Relaxed structures from a DFT study of the reaction Et* + H* → C2H6 (ligand's removal by adsorbed hydrogen; following C2H6 → Et* + H*) on bare Mo(110)

They can include metastable forms and reference structures, such as a clean host or a free molecule. Learned potentials proposed many of the starting structures, and made any amorphous part.

A slab (C2H6Mo64), relaxed in r2SCAN+rVV10 with the first 32 atoms held:
72
Lattice="10.8912 0 0 -3.6304 10.2683 0 0 0 22.5" pbc="T T F"
Mo 0.908 1.284 6
Mo 3.63 1.284 6
Mo 6.353 1.284 6
Mo 9.076 1.284 6
Mo 0 3.851 6
Mo 2.723 3.851 6
Mo 5.446 3.851 6
Mo 8.168 3.851 6
Mo -0.908 6.418 6
Mo 1.815 6.418 6
Mo 4.538 6.418 6
Mo 7.261 6.418 6
Mo -1.815 8.985 6
Mo 0.908 8.985 6
Mo 3.63 8.985 6
Mo 6.353 8.985 6
Mo 0 0 8.223
Mo 2.723 0 8.223
Mo 5.446 0 8.223
Mo 8.168 0 8.223
Mo -0.908 2.567 8.223
Mo 1.815 2.567 8.223
Mo 4.538 2.567 8.223
Mo 7.261 2.567 8.223
Mo -1.815 5.134 8.223
Mo 0.908 5.134 8.223
Mo 3.63 5.134 8.223
Mo 6.353 5.134 8.223
Mo -2.723 7.701 8.223
Mo 0 7.701 8.223
Mo 2.723 7.701 8.223
Mo 5.446 7.701 8.223
Mo 3.633 1.282 10.448
Mo 9.064 1.283 10.44
Mo 5.451 3.849 10.446
Mo 1.817 6.425 10.444
Mo 7.255 6.425 10.443
Mo -1.814 8.983 10.44
Mo 0.902 1.292 10.468
Mo 6.358 1.282 10.453
Mo 8.166 3.849 10.458
Mo 0.007 3.852 10.457
Mo 2.705 3.86 10.472
Mo -0.896 6.414 10.462
Mo 4.538 6.415 10.454
Mo 0.91 8.986 10.454
Mo 3.63 8.981 10.46
Mo 6.353 8.99 10.456
Mo 2.728 0 12.605
Mo 8.177 0.008 12.592
Mo 1.864 2.549 12.636
Mo -0.921 2.608 12.624
Mo 4.564 2.561 12.601
Mo 7.276 2.568 12.596
Mo 3.63 5.148 12.583
Mo 6.34 5.131 12.591
Mo 8.998 5.186 12.555
Mo -2.725 7.711 12.589
Mo -0.009 7.714 12.563
Mo 2.721 7.684 12.588
Mo 5.444 7.699 12.59
Mo 1.848 10.249 12.581
Mo 7.26 10.266 12.57
Mo 0.919 5.09 12.73
H 3.14 1.637 13.728
C 0.532 3.465 14.369
H -0.43 2.925 14.626
H 0.574 5.751 14.588
H 1.322 2.778 14.749
C 0.583 4.755 15.175
H 1.478 4.82 15.792
H -0.312 4.885 15.787

A slab (C2H6Mo64), relaxed in r2SCAN+rVV10 with the first 32 atoms held:
72
Lattice="10.8912 0 0 -3.6304 10.2683 0 0 0 22.5" pbc="T T F"
Mo 0.908 1.284 6
Mo 3.63 1.284 6
Mo 6.353 1.284 6
Mo 9.076 1.284 6
Mo 0 3.851 6
Mo 2.723 3.851 6
Mo 5.446 3.851 6
Mo 8.168 3.851 6
Mo -0.908 6.418 6
Mo 1.815 6.418 6
Mo 4.538 6.418 6
Mo 7.261 6.418 6
Mo -1.815 8.985 6
Mo 0.908 8.985 6
Mo 3.63 8.985 6
Mo 6.353 8.985 6
Mo 0 0 8.223
Mo 2.723 0 8.223
Mo 5.446 0 8.223
Mo 8.168 0 8.223
Mo -0.908 2.567 8.223
Mo 1.815 2.567 8.223
Mo 4.538 2.567 8.223
Mo 7.261 2.567 8.223
Mo -1.815 5.134 8.223
Mo 0.908 5.134 8.223
Mo 3.63 5.134 8.223
Mo 6.353 5.134 8.223
Mo -2.723 7.701 8.223
Mo 0 7.701 8.223
Mo 2.723 7.701 8.223
Mo 5.446 7.701 8.223
Mo 3.637 1.282 10.446
Mo 6.359 1.28 10.449
Mo 9.064 1.28 10.442
Mo 7.255 6.425 10.443
Mo -1.815 8.99 10.446
Mo 0.899 1.289 10.462
Mo 5.447 3.846 10.452
Mo 8.165 3.847 10.454
Mo 0.005 3.85 10.455
Mo 2.707 3.859 10.47
Mo -0.899 6.415 10.461
Mo 1.815 6.425 10.453
Mo 4.537 6.423 10.45
Mo 0.91 8.987 10.456
Mo 3.628 8.981 10.462
Mo 6.354 8.99 10.46
Mo 0.016 0.001 12.574
Mo 2.723 0.013 12.587
Mo 5.447 0.002 12.584
Mo 8.174 0.01 12.589
Mo 1.854 2.546 12.635
Mo -0.92 2.609 12.621
Mo 4.571 2.553 12.595
Mo 7.274 2.577 12.592
Mo 6.354 5.133 12.59
Mo 3.634 5.156 12.598
Mo 9.001 5.182 12.559
Mo -0.014 7.711 12.568
Mo 2.716 7.683 12.594
Mo 5.431 7.702 12.586
Mo 8.159 7.707 12.596
Mo 0.869 5.117 12.716
H 3.323 3.485 13.699
C 0.549 3.424 14.358
H -0.415 2.896 14.631
H 0.568 5.706 14.617
H 1.332 2.712 14.732
C 0.638 4.704 15.181
H 1.575 4.766 15.735
H -0.21 4.805 15.86

A slab (C2H6Mo64), relaxed in r2SCAN+rVV10 with the first 32 atoms held:
72
Lattice="10.8912 0 0 -3.6304 10.2683 0 0 0 22.5" pbc="T T F"
Mo 0.908 1.284 6
Mo 3.63 1.284 6
Mo 6.353 1.284 6
Mo 9.076 1.284 6
Mo 0 3.851 6
Mo 2.723 3.851 6
Mo 5.446 3.851 6
Mo 8.168 3.851 6
Mo -0.908 6.418 6
Mo 1.815 6.418 6
Mo 4.538 6.418 6
Mo 7.261 6.418 6
Mo -1.815 8.985 6
Mo 0.908 8.985 6
Mo 3.63 8.985 6
Mo 6.353 8.985 6
Mo 0 0 8.223
Mo 2.723 0 8.223
Mo 5.446 0 8.223
Mo 8.168 0 8.223
Mo -0.908 2.567 8.223
Mo 1.815 2.567 8.223
Mo 4.538 2.567 8.223
Mo 7.261 2.567 8.223
Mo -1.815 5.134 8.223
Mo 0.908 5.134 8.223
Mo 3.63 5.134 8.223
Mo 6.353 5.134 8.223
Mo -2.723 7.701 8.223
Mo 0 7.701 8.223
Mo 2.723 7.701 8.223
Mo 5.446 7.701 8.223
Mo 9.073 1.281 10.445
Mo -0.011 3.855 10.44
Mo 1.816 6.421 10.446
Mo 4.54 6.424 10.449
Mo -1.823 8.982 10.45
Mo 3.637 8.98 10.439
Mo 0.91 1.274 10.461
Mo 3.635 1.279 10.464
Mo 6.348 1.287 10.459
Mo 8.164 3.848 10.456
Mo 2.726 3.853 10.459
Mo 5.44 3.856 10.453
Mo -0.908 6.421 10.453
Mo 7.262 6.419 10.461
Mo 0.896 8.992 10.462
Mo 6.353 8.984 10.457
Mo -0.005 0.016 12.565
Mo 8.158 0 12.588
Mo -0.908 2.577 12.597
Mo 1.735 2.631 12.571
Mo 7.267 2.557 12.575
Mo 3.615 5.13 12.606
Mo 6.355 5.118 12.589
Mo 9.063 5.142 12.593
Mo 0.874 5.161 12.588
Mo -2.72 7.713 12.588
Mo -0.006 7.692 12.585
Mo 2.718 7.686 12.587
Mo 5.438 7.691 12.577
Mo 1.86 10.213 12.594
Mo 2.763 0.003 12.718
Mo 4.512 2.561 12.666
H 3.207 3.501 13.705
C 4.281 0.798 14.363
H 2.093 0.143 14.606
H 4.547 1.859 14.646
H 5.173 0.215 14.716
C 3.067 0.376 15.178
H 2.721 1.183 15.827
H -0.372 9.744 15.761

A slab (C2H6Mo64), relaxed in r2SCAN+rVV10 with the first 32 atoms held:
72
Lattice="10.8912 0 0 -3.6304 10.2683 0 0 0 22.5" pbc="T T F"
Mo 0.908 1.284 6
Mo 3.63 1.284 6
Mo 6.353 1.284 6
Mo 9.076 1.284 6
Mo 0 3.851 6
Mo 2.723 3.851 6
Mo 5.446 3.851 6
Mo 8.168 3.851 6
Mo -0.908 6.418 6
Mo 1.815 6.418 6
Mo 4.538 6.418 6
Mo 7.261 6.418 6
Mo -1.815 8.985 6
Mo 0.908 8.985 6
Mo 3.63 8.985 6
Mo 6.353 8.985 6
Mo 0 0 8.223
Mo 2.723 0 8.223
Mo 5.446 0 8.223
Mo 8.168 0 8.223
Mo -0.908 2.567 8.223
Mo 1.815 2.567 8.223
Mo 4.538 2.567 8.223
Mo 7.261 2.567 8.223
Mo -1.815 5.134 8.223
Mo 0.908 5.134 8.223
Mo 3.63 5.134 8.223
Mo 6.353 5.134 8.223
Mo -2.723 7.701 8.223
Mo 0 7.701 8.223
Mo 2.723 7.701 8.223
Mo 5.446 7.701 8.223
Mo 9.08 1.275 10.447
Mo -0.004 3.851 10.447
Mo 5.444 3.868 10.446
Mo 4.54 6.419 10.448
Mo -1.829 8.98 10.445
Mo 6.356 8.981 10.449
Mo 0.906 1.279 10.452
Mo 3.636 1.28 10.452
Mo 6.343 1.285 10.467
Mo 8.169 3.844 10.46
Mo 2.724 3.853 10.454
Mo -0.906 6.421 10.459
Mo 1.817 6.42 10.451
Mo 7.262 6.42 10.457
Mo 0.899 8.994 10.461
Mo 3.625 8.99 10.451
Mo 0.023 0.008 12.591
Mo 2.723 0.032 12.609
Mo 8.19 0.005 12.564
Mo 1.755 2.618 12.573
Mo 7.303 2.562 12.578
Mo 9.979 2.571 12.598
Mo -1.812 5.128 12.588
Mo 0.894 5.144 12.601
Mo 3.6 5.129 12.588
Mo 6.324 5.135 12.608
Mo -0.005 7.686 12.575
Mo 2.718 7.688 12.564
Mo 5.44 7.693 12.581
Mo 8.158 7.702 12.586
Mo 5.444 -0.001 12.689
Mo 4.496 2.567 12.652
H 5.981 3.453 13.68
C 4.207 0.832 14.39
H 2.45 9.845 14.591
H 3.191 0.444 14.678
H 4.155 1.915 14.686
C 5.276 0.126 15.205
H 5.865 0.821 15.803
H 1.236 9.596 15.824

A slab (C2H6Mo64), relaxed in r2SCAN+rVV10 with the first 32 atoms held:
72
Lattice="10.8912 0 0 -3.6304 10.2683 0 0 0 25" pbc="T T F"
Mo 0.908 1.284 6
Mo 3.63 1.284 6
Mo 6.353 1.284 6
Mo 9.076 1.284 6
Mo 0 3.851 6
Mo 2.723 3.851 6
Mo 5.446 3.851 6
Mo 8.168 3.851 6
Mo -0.908 6.418 6
Mo 1.815 6.418 6
Mo 4.538 6.418 6
Mo 7.261 6.418 6
Mo -1.815 8.985 6
Mo 0.908 8.985 6
Mo 3.63 8.985 6
Mo 6.353 8.985 6
Mo 0 0 8.223
Mo 2.723 0 8.223
Mo 5.446 0 8.223
Mo 8.168 0 8.223
Mo -0.908 2.567 8.223
Mo 1.815 2.567 8.223
Mo 4.538 2.567 8.223
Mo 7.261 2.567 8.223
Mo -1.815 5.134 8.223
Mo 0.908 5.134 8.223
Mo 3.63 5.134 8.223
Mo 6.353 5.134 8.223
Mo -2.723 7.701 8.223
Mo 0 7.701 8.223
Mo 2.723 7.701 8.223
Mo 5.446 7.701 8.223
Mo 9.08 1.276 10.448
Mo -0.004 3.851 10.447
Mo 5.444 3.868 10.446
Mo 4.54 6.418 10.448
Mo -1.83 8.98 10.445
Mo 6.356 8.981 10.449
Mo 0.906 1.279 10.452
Mo 3.635 1.28 10.452
Mo 6.343 1.285 10.467
Mo 8.169 3.844 10.46
Mo 2.724 3.853 10.454
Mo -0.906 6.421 10.459
Mo 1.817 6.42 10.451
Mo 7.262 6.42 10.457
Mo 0.9 8.994 10.462
Mo 3.626 8.989 10.451
Mo 0.023 0.007 12.591
Mo 2.724 0.032 12.61
Mo 8.191 0.004 12.565
Mo 1.755 2.617 12.573
Mo 7.303 2.562 12.578
Mo 9.981 2.568 12.598
Mo -1.811 5.128 12.587
Mo 0.894 5.143 12.601
Mo 3.599 5.13 12.588
Mo 6.325 5.136 12.609
Mo -0.006 7.687 12.574
Mo 2.719 7.687 12.565
Mo 5.44 7.693 12.582
Mo 8.158 7.703 12.587
Mo 4.496 2.567 12.652
Mo 1.814 10.267 12.689
H 5.981 3.453 13.679
C 4.208 0.832 14.39
H 2.45 9.844 14.59
H 3.192 0.445 14.678
H 4.156 1.915 14.685
C 5.277 0.126 15.205
H 5.867 0.822 15.801
H 1.236 9.598 15.825
